Relaxed structures from a DFT study of Y in place of Hf at the 180° domain wall on (100) in polar orthorhombic (Pca21) HfO2

They can include metastable forms and reference structures, such as a clean host or a free molecule. Learned potentials proposed many of the starting structures, and made any amorphous part.

The defect with the wall at one place (Hf63O128Y, charge -1), relaxed in r2SCAN+rVV10:
192
Lattice="5.0433 5.0175 0 -5.0433 5.0175 0 0.0001 -0.3324 41.897" pbc="T T T"
O -1.268 3.9 0.126
O 3.775 3.9 0.127
O -3.829 6.083 0.52
O 1.214 6.083 0.52
Hf -0.203 2.415 1.138
Hf -0.203 7.433 1.138
Hf -2.682 4.728 1.478
Hf 2.362 4.728 1.478
O -1.016 5.818 2.108
O 4.027 5.818 2.108
O 1.086 3.362 2.507
O 1.086 8.379 2.507
O -1.445 3.387 2.731
O -1.445 8.405 2.731
O -3.465 5.737 3.215
O 1.578 5.737 3.215
Hf -0.193 4.742 3.76
Hf -0.193 9.759 3.76
Hf 2.339 2.379 4.092
Hf 2.339 7.397 4.092
O -0.908 1.39 4.661
O -0.908 6.408 4.661
O 1.077 3.743 5.137
O 1.077 8.76 5.137
O -1.442 3.748 5.335
O 3.601 3.748 5.335
O -3.413 6.404 5.845
O 1.63 6.404 5.845
Hf -0.188 2.375 6.382
Hf -0.188 7.392 6.382
Hf -2.706 4.712 6.712
Hf 2.338 4.712 6.712
O -0.884 5.692 7.25
O 4.159 5.692 7.25
O 1.087 3.334 7.76
O 1.087 8.352 7.76
O -1.438 3.334 7.947
O -1.438 8.352 7.947
O -3.41 5.685 8.459
O 1.633 5.685 8.459
Hf -0.179 4.689 8.999
Hf -0.179 9.707 8.999
Hf 2.34 2.358 9.331
Hf 2.34 7.375 9.331
O -0.893 1.356 9.863
O -0.893 6.374 9.863
O 1.081 3.711 10.374
O 1.081 8.729 10.373
O -1.436 3.704 10.573
O 3.607 3.705 10.573
O -3.421 6.362 11.047
O 1.622 6.362 11.047
Hf -0.18 2.321 11.62
Hf -0.18 7.339 11.62
Hf -2.711 4.687 11.951
Hf 2.332 4.686 11.951
O -0.934 5.674 12.501
O 4.109 5.674 12.501
O 1.09 3.308 12.974
O 1.09 8.326 12.974
O -1.429 3.29 13.203
O -1.429 8.307 13.203
O -3.535 5.731 13.6
O 1.509 5.731 13.6
Hf -0.145 4.633 14.239
Hf -0.145 9.65 14.239
Hf 2.337 2.31 14.571
Hf 2.337 7.327 14.57
O -1.308 5.962 15.199
O 3.735 5.961 15.199
O -3.788 3.77 15.58
O 1.256 3.77 15.582
O -1.244 3.503 15.812
O -1.244 8.52 15.811
O 1.315 1.306 16.179
O 1.316 6.323 16.18
Hf -2.324 4.96 16.856
Hf 2.72 4.959 16.856
Hf 0.163 2.635 17.187
Hf 0.162 7.652 17.186
O -1.501 1.549 17.778
O -1.502 6.566 17.779
O -3.601 3.985 18.187
O 1.443 3.986 18.192
O -1.076 3.963 18.418
O 3.967 3.963 18.415
O 0.948 1.595 18.879
O 0.947 6.612 18.88
Hf -2.318 2.59 19.474
Hf 2.725 2.591 19.475
Hf -4.852 4.954 19.805
Hf 0.192 4.953 19.809
O -1.614 5.925 20.335
O 3.426 5.922 20.333
O -3.596 3.568 20.811
O 1.448 3.565 20.825
O -1.067 3.564 21.019
O -1.068 8.579 21.012
O 0.901 0.91 21.52
O 0.903 5.92 21.526
Hf -2.332 4.911 22.093
Hf 2.716 4.912 22.093
Hf 0.186 2.584 22.435
Hf 0.183 7.596 22.429
O -1.633 1.597 22.918
O -1.635 6.609 22.929
O -3.608 3.943 23.423
O 1.445 3.95 23.463
O -1.085 3.943 23.634
O 3.965 3.951 23.608
O 0.889 1.58 24.147
O 0.868 6.604 24.162
Hf -2.342 2.579 24.703
Hf 2.723 2.569 24.71
Hf -4.878 4.918 25.039
Hf 0.193 4.882 25.069
O 3.401 5.921 25.545
O -1.611 5.91 25.588
O -3.573 3.589 26.016
O 1.426 3.432 26.087
O -1.129 8.607 26.181
O -1.079 3.528 26.265
O 0.817 0.82 26.822
O 0.93 5.749 26.758
Hf -2.376 4.864 27.338
Hf 2.698 4.871 27.32
Y 0.156 7.541 27.639
Hf 0.168 2.544 27.672
O -1.692 1.579 28.175
O -1.818 6.561 28.224
O 1.428 3.894 28.721
O -3.571 3.981 28.812
O -1.076 3.913 28.891
O 3.905 3.944 28.945
O 0.772 1.591 29.482
O 0.913 6.528 29.517
Hf -2.348 2.528 29.945
Hf 2.668 2.526 29.942
Hf -4.874 4.851 30.288
Hf 0.175 4.857 30.288
O -1.659 5.842 30.836
O 3.382 5.854 30.859
O -3.61 3.469 31.387
O 1.429 3.489 31.366
O -1.09 3.48 31.537
O -1.09 8.497 31.541
O 0.876 0.809 32.077
O 0.849 5.806 32.108
Hf -2.346 4.844 32.559
Hf 2.693 4.849 32.561
Hf 0.176 2.51 32.899
Hf 0.178 7.528 32.902
O -1.643 1.516 33.464
O -1.65 6.533 33.459
O -3.601 3.868 33.988
O 1.441 3.859 33.983
O -1.085 3.869 34.157
O 3.957 3.869 34.159
O 0.872 1.515 34.685
O 0.876 6.535 34.692
Hf -2.338 2.489 35.184
Hf 2.703 2.487 35.18
Hf -4.853 4.821 35.515
Hf 0.191 4.822 35.513
O -1.632 5.813 36.081
O 3.411 5.815 36.084
O -3.597 3.452 36.595
O 1.446 3.452 36.591
O -1.074 3.452 36.784
O -1.075 8.469 36.785
O 0.906 0.785 37.272
O 0.904 5.801 37.274
Hf -2.335 4.822 37.801
Hf 2.707 4.822 37.801
Hf 0.198 2.461 38.134
Hf 0.198 7.479 38.135
O -1.574 1.459 38.718
O -1.574 6.476 38.718
O -3.592 3.809 39.195
O 1.451 3.809 39.194
O -1.08 3.839 39.416
O 3.963 3.839 39.416
O 1.017 1.385 39.827
O 1.017 6.402 39.828
Hf -2.354 2.466 40.419
Hf 2.689 2.466 40.419
Hf -4.834 4.781 40.756
Hf 0.209 4.781 40.756
O -1.213 1.111 41.414
O -1.213 6.128 41.414
O 1.27 3.298 41.798
O 1.27 8.316 41.798

The defect with the wall at one place (Hf63O128Y, charge -1), relaxed in r2SCAN+rVV10:
192
Lattice="5.0433 5.0175 0 -5.0433 5.0175 0 0.0001 -0.3324 41.897" pbc="T T T"
O -1.277 3.88 0.097
O 3.767 3.881 0.096
O -3.834 6.079 0.461
O 1.21 6.08 0.461
Hf -0.194 2.426 1.143
Hf -0.194 7.443 1.143
Hf -2.68 4.751 1.473
Hf 2.363 4.752 1.473
O -1.012 5.834 2.061
O 4.029 5.836 2.063
O 1.085 3.399 2.475
O 1.085 8.416 2.474
O -1.439 3.422 2.702
O -1.44 8.439 2.698
O -3.461 5.791 3.162
O 1.581 5.789 3.164
Hf -0.197 4.794 3.763
Hf 4.847 4.792 3.761
Hf 2.338 2.433 4.092
Hf 2.34 7.448 4.095
O -0.893 1.461 4.619
O -0.897 6.482 4.612
O 1.082 3.82 5.106
O 1.084 8.837 5.103
O -1.444 3.814 5.301
O 3.598 3.823 5.297
O -3.414 6.481 5.804
O 1.635 6.481 5.809
Hf -0.18 2.471 6.383
Hf -0.182 7.489 6.379
Hf -2.693 4.807 6.716
Hf 2.346 4.802 6.718
O -0.857 5.769 7.178
O 4.16 5.79 7.21
O 1.091 3.441 7.738
O 1.091 8.46 7.733
O -1.429 3.449 7.917
O -1.432 8.447 7.896
O -3.386 5.818 8.416
O 1.655 5.805 8.44
Hf -0.176 4.819 8.992
Hf 4.873 4.813 8.992
Hf 2.347 2.488 9.335
Hf 2.375 7.503 9.338
O -0.774 1.551 9.8
O -0.916 6.488 9.766
O -3.905 3.903 10.333
O 1.076 3.873 10.387
O 3.571 3.943 10.469
O -1.428 3.854 10.559
O 1.817 6.52 11.055
O -3.352 6.556 11.105
Hf -0.169 2.504 11.608
Y -0.156 7.503 11.641
Hf 2.376 4.825 11.943
Hf -2.697 4.831 11.961
O -0.817 0.78 12.457
O -0.928 5.709 12.521
O 1.079 3.489 13.016
O 1.129 8.568 13.1
O -1.427 3.392 13.19
O 3.572 3.549 13.261
O -3.398 5.881 13.738
O 1.614 5.869 13.695
Hf -0.194 4.843 14.21
Hf 4.878 4.879 14.24
Hf 2.342 2.543 14.578
Hf 2.32 7.549 14.57
O -0.883 1.546 15.128
O -0.862 6.571 15.112
O 1.084 3.905 15.65
O -3.966 3.913 15.676
O -1.448 3.915 15.809
O 3.605 3.908 15.848
O 1.643 1.563 16.371
O 1.644 6.574 16.36
Hf -0.187 2.546 16.841
Hf -0.185 7.557 16.848
Hf -2.713 4.873 17.189
Hf 2.335 4.872 17.189
O -0.883 0.857 17.744
O -0.885 5.867 17.738
O 1.069 3.521 18.268
O 1.069 8.535 18.275
O -1.448 3.515 18.433
O 3.596 3.518 18.446
O -3.398 5.868 18.977
O 1.642 5.87 18.976
Hf -0.192 4.9 19.463
Hf 4.851 4.901 19.466
Hf -2.717 2.563 19.803
Hf 2.326 2.562 19.804
O -0.885 1.583 20.357
O -0.885 6.6 20.356
O -3.972 3.941 20.881
O 1.071 3.941 20.878
O -1.451 3.943 21.051
O 3.592 3.942 21.056
O 1.629 1.597 21.582
O 1.629 6.614 21.58
Hf -0.192 2.584 22.084
Hf -0.191 7.6 22.084
Hf -2.72 4.912 22.418
Hf 2.324 4.912 22.418
O -0.906 0.902 22.977
O -0.906 5.918 22.976
O 1.063 3.563 23.487
O 1.063 8.58 23.488
O -1.453 3.566 23.681
O 3.59 3.566 23.683
O -3.433 5.924 24.166
O 1.609 5.924 24.166
Hf -0.197 4.953 24.705
Hf 4.846 4.953 24.706
Hf -2.73 2.589 25.037
Hf 2.313 2.589 25.037
O -0.952 1.597 25.618
O -0.952 6.614 25.618
O -3.972 3.964 26.085
O 1.071 3.964 26.084
O -1.448 3.985 26.312
O 3.595 3.985 26.312
O 1.494 1.547 26.719
O 1.494 6.564 26.719
Hf -0.167 2.636 27.326
Hf -0.167 7.654 27.326
Hf -2.725 4.961 27.656
Hf 2.318 4.961 27.656
O -1.323 1.307 28.318
O -1.323 6.325 28.318
O 1.237 3.504 28.689
O 1.237 8.521 28.689
O -1.263 3.77 28.922
O 3.78 3.77 28.922
O -3.742 5.963 29.297
O 1.301 5.963 29.297
Hf -2.345 2.312 29.942
Hf -2.345 7.329 29.942
Hf 0.139 4.636 30.272
Hf 0.139 9.654 30.272
O -1.515 5.732 30.899
O 3.528 5.732 30.898
O 1.421 3.29 31.297
O 1.421 8.308 31.297
O -1.098 3.312 31.53
O -1.098 8.33 31.53
O -4.113 5.678 31.993
O 0.93 5.678 31.993
Hf -2.34 4.688 32.562
Hf 2.703 4.688 32.562
Hf 0.173 2.32 32.891
Hf 0.173 7.338 32.891
O -1.625 6.36 33.456
O 3.418 6.36 33.456
O -3.617 3.706 33.924
O 1.427 3.706 33.924
O -1.091 3.709 34.134
O 3.952 3.709 34.134
O 0.894 1.352 34.627
O 0.894 6.369 34.627
Hf -2.349 2.361 35.185
Hf -2.348 7.379 35.185
Hf -4.871 4.691 35.511
Hf 0.173 4.69 35.511
O -1.628 5.698 36.051
O 3.416 5.698 36.051
O -3.613 3.341 36.549
O 1.431 3.341 36.549
O -1.094 3.346 36.759
O -1.094 8.364 36.759
O 0.898 0.692 37.223
O 0.898 5.71 37.223
Hf -2.347 4.731 37.805
Hf 2.696 4.731 37.805
Hf 0.184 2.363 38.134
Hf 0.184 7.38 38.134
O -1.588 1.374 38.685
O -1.588 6.391 38.685
O -3.616 3.739 39.153
O 1.427 3.74 39.153
O -1.096 3.76 39.387
O 3.947 3.76 39.387
O 1.013 1.317 39.779
O 1.013 6.334 39.778
Hf -2.379 2.416 40.424
Hf 2.665 2.416 40.424
Hf -4.861 4.74 40.754
Hf 0.182 4.74 40.754
O -1.211 1.091 41.382
O -1.212 6.108 41.381
O 1.267 3.282 41.762
O 1.267 8.3 41.762

The defect with the wall at one place (Hf63O128Y, charge -1), relaxed in r2SCAN+rVV10:
192
Lattice="5.0433 5.0175 0 -5.0433 5.0175 0 0.0001 -0.3324 41.897" pbc="T T T"
O -1.267 3.899 0.117
O 3.777 3.899 0.117
O -3.828 6.084 0.506
O 1.216 6.084 0.506
Hf -0.204 2.415 1.138
Hf -0.203 7.432 1.138
Hf -2.683 4.728 1.477
Hf 2.361 4.728 1.477
O -1.016 5.816 2.094
O 4.027 5.816 2.094
O 1.085 3.36 2.497
O 1.085 8.378 2.497
O -1.446 3.388 2.721
O -1.446 8.405 2.721
O -3.467 5.737 3.201
O 1.577 5.737 3.201
Hf -0.194 4.739 3.761
Hf -0.194 9.757 3.761
Hf 2.338 2.377 4.093
Hf 2.338 7.395 4.093
O -0.909 1.39 4.648
O -0.909 6.408 4.648
O 1.076 3.743 5.127
O 1.076 8.76 5.127
O -1.444 3.745 5.325
O 3.6 3.745 5.325
O -3.415 6.401 5.832
O 1.628 6.401 5.832
Hf -0.189 2.374 6.382
Hf -0.189 7.391 6.382
Hf -2.706 4.711 6.712
Hf 2.337 4.711 6.712
O -0.885 5.69 7.237
O 4.157 5.69 7.237
O 1.085 8.349 7.75
O 1.085 3.332 7.75
O -1.44 3.335 7.938
O -1.44 8.352 7.937
O -3.412 5.685 8.446
O 1.631 5.685 8.446
Hf -0.181 4.687 9
Hf -0.181 9.704 8.999
Hf 2.338 2.356 9.331
Hf 2.339 7.373 9.331
O -0.893 1.356 9.85
O -0.895 6.373 9.85
O 1.08 3.711 10.365
O 1.081 8.728 10.363
O -1.437 3.701 10.565
O 3.606 3.702 10.563
O -3.423 6.359 11.034
O 1.62 6.357 11.034
Hf -0.181 2.319 11.621
Hf -0.182 7.337 11.62
Hf -2.711 4.686 11.952
Hf 2.331 4.685 11.952
O -0.935 5.67 12.488
O 4.106 5.672 12.487
O 1.088 3.306 12.968
O 1.089 8.323 12.961
O -1.431 3.289 13.196
O -1.433 8.304 13.191
O -3.54 5.733 13.586
O 1.503 5.732 13.588
Hf -0.147 4.63 14.242
Hf -0.146 9.644 14.237
Hf 2.333 2.308 14.574
Hf 2.337 7.323 14.57
O -1.314 5.958 15.187
O 3.73 5.953 15.185
O -3.79 3.767 15.562
O 1.253 3.772 15.579
O -1.245 3.499 15.808
O -1.248 8.512 15.799
O 1.309 1.306 16.169
O 1.314 6.32 16.169
Hf -2.331 4.956 16.857
Hf 2.721 4.955 16.855
Hf 0.162 2.635 17.197
Hf 0.158 7.642 17.185
O -1.5 1.546 17.768
O -1.508 6.559 17.777
O -3.613 3.982 18.155
O 1.441 3.992 18.197
O -1.087 3.962 18.419
O 3.965 3.97 18.39
O 0.957 1.59 18.873
O 0.934 6.613 18.883
Hf -2.334 2.604 19.47
Hf 2.736 2.596 19.477
Hf 0.196 4.931 19.831
Hf -4.878 4.971 19.798
O 3.436 5.978 20.346
O -1.577 5.967 20.389
O 1.424 3.477 20.834
O -3.573 3.635 20.762
O -1.078 3.575 21.042
O -1.127 8.653 20.954
O 0.957 5.806 21.504
O 0.84 0.87 21.577
Hf -2.374 4.902 22.108
Hf 2.704 4.909 22.09
Hf 0.167 2.581 22.436
Y 0.154 7.578 22.402
O -1.681 1.611 22.953
O -1.807 6.592 23.003
O 1.426 3.929 23.48
O -3.573 4.015 23.574
O -1.077 3.949 23.663
O 3.905 3.979 23.715
O 0.778 1.625 24.247
O 0.917 6.561 24.279
Hf -2.348 2.564 24.713
Hf 2.669 2.562 24.71
Hf -4.875 4.889 25.055
Hf 0.174 4.895 25.056
O -1.658 5.879 25.608
O 3.382 5.891 25.629
O 1.427 3.527 26.133
O -3.612 3.506 26.154
O -1.092 3.515 26.304
O -1.091 8.533 26.307
O 0.872 0.845 26.848
O 0.847 5.844 26.878
Hf -2.348 4.88 27.327
Hf 2.692 4.885 27.328
Hf 0.173 2.548 27.667
Hf 0.174 7.567 27.67
O -1.651 1.556 28.229
O -1.657 6.574 28.224
O -3.603 3.905 28.759
O 1.439 3.896 28.754
O -1.086 3.909 28.918
O 3.956 3.909 28.92
O 0.86 1.554 29.462
O 0.863 6.575 29.469
Hf -2.342 2.525 29.947
Hf 2.7 2.523 29.944
Hf -4.861 4.858 30.285
Hf 0.183 4.859 30.284
O -1.654 5.836 30.836
O 3.389 5.838 30.838
O -3.604 3.482 31.369
O 1.439 3.483 31.366
O -1.08 3.478 31.53
O -1.08 8.495 31.531
O 0.874 0.806 32.072
O 0.872 5.822 32.073
Hf -2.34 4.842 32.562
Hf 2.703 4.842 32.562
Hf 0.185 2.511 32.901
Hf 0.185 7.528 32.901
O -1.64 1.516 33.449
O -1.64 6.534 33.449
O -3.596 3.866 33.977
O 1.447 3.865 33.976
O -1.08 3.867 34.148
O 3.963 3.867 34.148
O 0.881 1.514 34.674
O 0.881 6.532 34.675
Hf -2.333 2.487 35.182
Hf 2.71 2.487 35.182
Hf -4.848 4.821 35.514
Hf 0.195 4.821 35.514
O -1.627 5.812 36.07
O 3.416 5.812 36.07
O -3.593 3.45 36.583
O 1.45 3.45 36.582
O -1.07 3.453 36.774
O -1.07 8.47 36.774
O 0.911 0.785 37.26
O 0.911 5.803 37.26
Hf -2.332 4.82 37.802
Hf 2.711 4.82 37.802
Hf 0.201 2.459 38.134
Hf 0.201 7.476 38.134
O -1.571 1.459 38.704
O -1.571 6.477 38.704
O -3.59 3.81 39.184
O 1.453 3.809 39.184
O -1.078 3.837 39.405
O 3.965 3.837 39.405
O 1.021 1.383 39.813
O 1.021 6.4 39.813
Hf -2.353 2.468 40.418
Hf 2.69 2.467 40.418
Hf -4.833 4.782 40.756
Hf 0.21 4.782 40.756
O -1.211 1.111 41.399
O -1.21 6.129 41.399
O 1.272 3.298 41.787
O 1.272 8.315 41.787

The defect with the wall at one place (Hf63O128Y, charge -1), relaxed in r2SCAN+rVV10:
192
Lattice="5.0433 5.0175 0 -5.0433 5.0175 0 0.0001 -0.3324 41.897" pbc="T T T"
O -1.272 3.896 0.118
O 3.772 3.896 0.118
O -3.834 6.089 0.494
O 1.209 6.089 0.494
Hf -0.19 2.438 1.141
Hf -0.19 7.455 1.141
Hf -2.674 4.761 1.472
Hf 2.37 4.761 1.472
O -1.016 5.855 2.093
O 4.027 5.855 2.093
O 1.087 3.415 2.496
O 1.087 8.433 2.496
O -1.437 3.435 2.723
O -1.437 8.453 2.723
O -3.46 5.802 3.193
O 1.583 5.802 3.193
Hf -0.194 4.812 3.76
Hf 4.849 4.812 3.76
Hf 2.338 2.447 4.091
Hf 2.338 7.465 4.091
O -0.9 1.474 4.645
O -0.9 6.492 4.646
O 1.082 3.833 5.125
O 1.082 8.851 5.125
O -1.444 3.838 5.321
O 3.599 3.838 5.321
O -3.415 6.5 5.833
O 1.628 6.5 5.833
Hf -0.185 2.487 6.379
Hf -0.185 7.505 6.379
Hf -2.701 4.816 6.712
Hf 2.342 4.816 6.712
O -0.884 5.808 7.231
O 4.159 5.808 7.231
O 1.083 3.459 7.753
O 1.083 8.477 7.752
O -1.437 3.461 7.931
O -1.437 8.479 7.931
O -3.398 5.818 8.45
O 1.645 5.818 8.45
Hf -0.184 4.841 8.994
Hf 4.86 4.841 8.993
Hf 2.339 2.499 9.331
Hf 2.339 7.517 9.331
O -0.875 1.526 9.838
O -0.876 6.543 9.838
O -3.958 3.884 10.364
O 1.085 3.883 10.365
O -1.439 3.877 10.544
O 3.604 3.878 10.543
O -3.407 6.548 11.058
O 1.637 6.547 11.057
Hf -0.179 2.529 11.614
Hf -0.179 7.546 11.613
Hf -2.703 4.858 11.946
Hf 2.34 4.856 11.945
O -0.891 0.838 12.454
O -0.888 5.855 12.454
O 1.081 3.5 12.977
O 1.081 8.518 12.973
O -1.436 3.513 13.172
O 3.605 3.509 13.169
O -3.421 5.873 13.645
O 1.623 5.871 13.643
Hf -0.18 4.894 14.234
Hf 4.861 4.894 14.232
Hf 2.33 2.529 14.568
Hf 2.333 7.545 14.566
O -0.928 1.547 15.093
O -0.937 6.558 15.093
O -3.953 3.91 15.566
O 1.088 3.91 15.579
O -1.431 3.926 15.807
O 3.609 3.928 15.794
O 1.505 1.484 16.207
O 1.508 6.5 16.194
Hf -0.147 7.606 16.844
Hf -0.148 2.591 16.856
Hf -2.705 4.908 17.19
Hf 2.333 4.908 17.191
O -1.298 1.252 17.796
O -1.299 6.273 17.801
O 1.254 3.436 18.191
O 1.244 8.461 18.16
O -1.254 3.717 18.427
O 3.796 3.726 18.395
O -3.691 5.895 18.809
O 1.321 5.898 18.781
Hf -2.337 2.266 19.47
Hf -2.298 7.277 19.474
Hf 0.178 4.548 19.826
Hf 0.143 9.621 19.791
O 3.572 5.733 20.403
O -1.443 5.716 20.451
O 1.463 8.303 20.747
O 1.406 3.118 20.803
O -1.139 8.346 20.969
O -1.087 3.272 21.062
O 1.027 5.509 21.442
O -4.156 5.571 21.557
Hf -2.369 4.607 22.107
Hf 2.726 4.622 22.093
Hf 0.171 2.253 22.427
Y 0.148 7.237 22.388
O -1.795 6.278 23.032
O 3.386 6.32 22.979
O 1.429 3.633 23.451
O -3.574 3.715 23.56
O -1.067 3.652 23.671
O -1.127 8.698 23.718
O 0.796 1.338 24.241
O 0.938 6.267 24.264
Hf -2.346 2.301 24.717
Hf -2.375 7.313 24.712
Hf 0.17 4.622 25.052
Hf 0.169 9.63 25.051
O -1.643 5.627 25.615
O 3.399 5.636 25.631
O 1.429 3.282 26.127
O 1.433 8.277 26.151
O -1.095 3.268 26.311
O -1.094 8.286 26.313
O -4.168 5.626 26.844
O 0.849 5.61 26.873
Hf -2.344 4.654 27.33
Hf 2.695 4.66 27.328
Hf 0.175 2.312 27.667
Hf 0.176 7.332 27.671
O -1.661 6.355 28.23
O 3.388 6.355 28.233
O -3.609 3.694 28.757
O 1.433 3.685 28.75
O -1.086 3.699 28.919
O -1.087 8.717 28.921
O 0.863 1.351 29.463
O 0.867 6.372 29.47
Hf -2.347 2.337 29.948
Hf -2.348 7.352 29.945
Hf -4.867 4.663 30.286
Hf 0.177 4.664 30.284
O -1.65 5.657 30.837
O 3.392 5.659 30.839
O 1.439 3.312 31.366
O 1.439 8.329 31.37
O -1.086 3.307 31.534
O -1.087 8.324 31.534
O 0.867 0.644 32.071
O 0.865 5.66 32.073
Hf -2.342 4.692 32.563
Hf 2.701 4.692 32.563
Hf 0.183 2.354 32.902
Hf 0.183 7.371 32.902
O -1.65 6.393 33.452
O 3.393 6.393 33.452
O -3.606 3.732 33.976
O 1.437 3.732 33.975
O -1.083 3.734 34.148
O 3.96 3.734 34.149
O 0.88 1.388 34.676
O 0.88 6.405 34.676
Hf -2.343 2.376 35.182
Hf -2.343 7.393 35.182
Hf -4.858 4.704 35.516
Hf 0.185 4.704 35.516
O -1.629 5.71 36.071
O 3.414 5.71 36.071
O -3.598 3.355 36.583
O 1.445 3.355 36.583
O -1.082 3.358 36.777
O -1.082 8.375 36.777
O 0.899 0.699 37.26
O 0.899 5.716 37.26
Hf -2.337 4.745 37.803
Hf 2.706 4.745 37.803
Hf 0.195 2.381 38.135
Hf 0.195 7.399 38.135
O -1.583 1.389 38.712
O -1.583 6.407 38.712
O -3.605 3.757 39.18
O 1.438 3.756 39.18
O -1.086 3.777 39.406
O 3.957 3.778 39.407
O 1.015 1.339 39.813
O 1.015 6.357 39.813
Hf -2.368 2.429 40.422
Hf 2.675 2.429 40.422
Hf -4.853 4.754 40.753
Hf 0.191 4.754 40.753
O -1.21 1.101 41.412
O -1.21 6.119 41.412
O 1.272 3.296 41.785
O 1.272 8.314 41.785

The defect with the wall at one place (Hf63O128Y, charge -1), relaxed in r2SCAN+rVV10:
192
Lattice="5.0433 5.0175 0 -5.0433 5.0175 0 0.0001 -0.3324 41.897" pbc="T T T"
O -1.271 3.897 0.117
O 3.772 3.897 0.117
O -3.831 6.083 0.504
O 1.212 6.082 0.504
Hf -0.204 2.416 1.139
Hf -0.204 7.433 1.139
Hf -2.683 4.731 1.477
Hf 2.36 4.731 1.477
O -1.016 5.817 2.094
O 4.027 5.817 2.094
O 1.085 3.364 2.497
O 1.085 8.381 2.497
O -1.445 3.39 2.72
O -1.445 8.408 2.72
O -3.464 5.742 3.201
O 1.579 5.742 3.201
Hf -0.193 4.744 3.761
Hf -0.193 9.761 3.761
Hf 2.341 2.382 4.094
Hf 2.341 7.399 4.094
O -0.902 1.399 4.647
O -0.902 6.416 4.647
O 1.081 3.75 5.128
O 1.081 8.767 5.128
O -1.44 3.754 5.323
O 3.603 3.754 5.323
O -3.406 6.41 5.836
O 1.637 6.41 5.836
Hf -0.183 2.384 6.382
Hf -0.183 7.402 6.382
Hf -2.698 4.718 6.714
Hf 2.345 4.718 6.714
O -0.871 5.695 7.233
O 4.172 5.695 7.233
O 1.092 3.341 7.754
O 1.092 8.359 7.754
O -1.433 3.342 7.931
O -1.433 8.359 7.93
O -3.391 5.692 8.457
O 1.652 5.692 8.456
Hf -0.171 4.699 8.997
Hf -0.171 9.717 8.996
Hf 2.353 2.367 9.335
Hf 2.354 7.384 9.335
O -0.862 1.384 9.837
O -0.862 6.401 9.838
O 1.095 3.731 10.371
O 1.096 8.749 10.371
O -1.424 3.726 10.543
O 3.619 3.727 10.542
O -3.379 6.39 11.068
O 1.664 6.39 11.067
Hf -0.166 2.353 11.614
Hf -0.166 7.371 11.614
Hf -2.685 4.69 11.952
Hf 2.357 4.69 11.952
O -0.854 5.665 12.451
O 4.188 5.665 12.45
O 1.105 3.307 12.981
O 1.105 8.325 12.98
O -1.418 3.317 13.161
O -1.419 8.331 13.156
O -3.384 5.664 13.673
O 1.659 5.664 13.672
Hf -0.156 4.666 14.235
Hf -0.157 9.684 14.234
Hf 2.363 2.334 14.567
Hf 2.366 7.353 14.57
O -0.86 1.343 15.073
O -0.87 6.353 15.074
O 1.107 3.695 15.59
O 1.111 8.718 15.587
O -1.408 3.686 15.796
O 3.636 3.688 15.777
O -3.393 6.346 16.267
O 1.644 6.338 16.253
Hf -0.151 2.314 16.864
Hf -0.153 7.331 16.851
Hf -2.678 4.673 17.196
Hf 2.357 4.662 17.18
O -0.903 5.674 17.737
O 4.133 5.666 17.718
O 1.115 3.296 18.195
O 1.121 8.306 18.178
O -1.39 3.303 18.438
O -1.407 8.285 18.403
O -3.499 5.712 18.822
O 1.562 5.699 18.8
Hf -0.115 4.656 19.503
Hf -0.135 9.639 19.472
Hf 2.349 2.292 19.807
Hf 2.383 7.3 19.802
O -1.255 5.996 20.495
O 3.86 6.028 20.454
O -3.771 3.747 20.758
O 1.201 3.683 20.804
O 3.714 3.566 20.964
O -1.265 3.512 21.067
O 1.384 6.206 21.289
O 1.33 1.266 21.425
Hf -2.401 4.883 22.118
Hf 2.674 4.909 22.094
Hf 0.103 2.553 22.391
Y 0.074 7.524 22.36
O -1.562 1.497 23.036
O -1.661 6.442 23.136
O 1.396 3.896 23.405
O -3.609 3.974 23.519
O -1.093 3.879 23.692
O 3.882 3.925 23.725
O 0.833 1.562 24.18
O 0.976 6.482 24.196
Hf -2.362 2.526 24.711
Hf 2.653 2.521 24.703
Hf -4.897 4.871 25.033
Hf 0.139 4.887 25.041
O 3.403 5.883 25.648
O -1.643 5.876 25.654
O -3.642 3.492 26.12
O 1.395 3.52 26.097
O -1.12 3.496 26.315
O -1.118 8.514 26.312
O 0.872 0.839 26.821
O 0.852 5.846 26.846
Hf -2.37 4.858 27.33
Hf 2.671 4.864 27.322
Hf 0.148 2.523 27.656
Hf 0.147 7.544 27.661
O -1.661 1.526 28.233
O -1.665 6.543 28.236
O -3.632 3.877 28.745
O 1.412 3.87 28.736
O -1.111 3.884 28.922
O 3.93 3.887 28.922
O 0.847 1.526 29.45
O 0.851 6.546 29.456
Hf -2.364 2.501 29.945
Hf 2.678 2.502 29.942
Hf -4.884 4.838 30.281
Hf 0.16 4.839 30.279
O -1.669 5.82 30.837
O 3.374 5.821 30.838
O -3.625 3.466 31.361
O 1.417 3.468 31.358
O -1.102 3.46 31.532
O -1.102 8.477 31.532
O 0.857 0.792 32.066
O 0.855 5.808 32.068
Hf -2.359 4.827 32.56
Hf 2.684 4.827 32.56
Hf 0.166 2.494 32.898
Hf 0.166 7.511 32.899
O -1.656 1.499 33.448
O -1.656 6.517 33.449
O -3.615 3.85 33.973
O 1.429 3.849 33.972
O -1.097 3.852 34.149
O 3.946 3.852 34.149
O 0.866 1.498 34.672
O 0.867 6.516 34.672
Hf -2.349 2.474 35.181
Hf 2.694 2.474 35.181
Hf -4.864 4.808 35.514
Hf 0.18 4.808 35.514
O -1.64 5.801 36.069
O 3.403 5.801 36.069
O -3.607 3.439 36.581
O 1.437 3.44 36.58
O -1.084 3.442 36.775
O -1.084 8.459 36.775
O 0.898 0.775 37.258
O 0.898 5.793 37.258
Hf -2.344 4.811 37.802
Hf 2.699 4.811 37.802
Hf 0.19 2.45 38.135
Hf 0.19 7.467 38.135
O -1.581 1.45 38.705
O -1.581 6.467 38.705
O -3.601 3.801 39.183
O 1.443 3.801 39.183
O -1.088 3.829 39.407
O 3.956 3.829 39.407
O 1.013 1.376 39.812
O 1.013 6.393 39.812
Hf -2.362 2.461 40.419
Hf 2.681 2.46 40.419
Hf -4.841 4.776 40.757
Hf 0.202 4.776 40.757
O -1.215 1.109 41.402
O -1.215 6.126 41.401
O 1.268 3.296 41.787
O 1.268 8.313 41.787
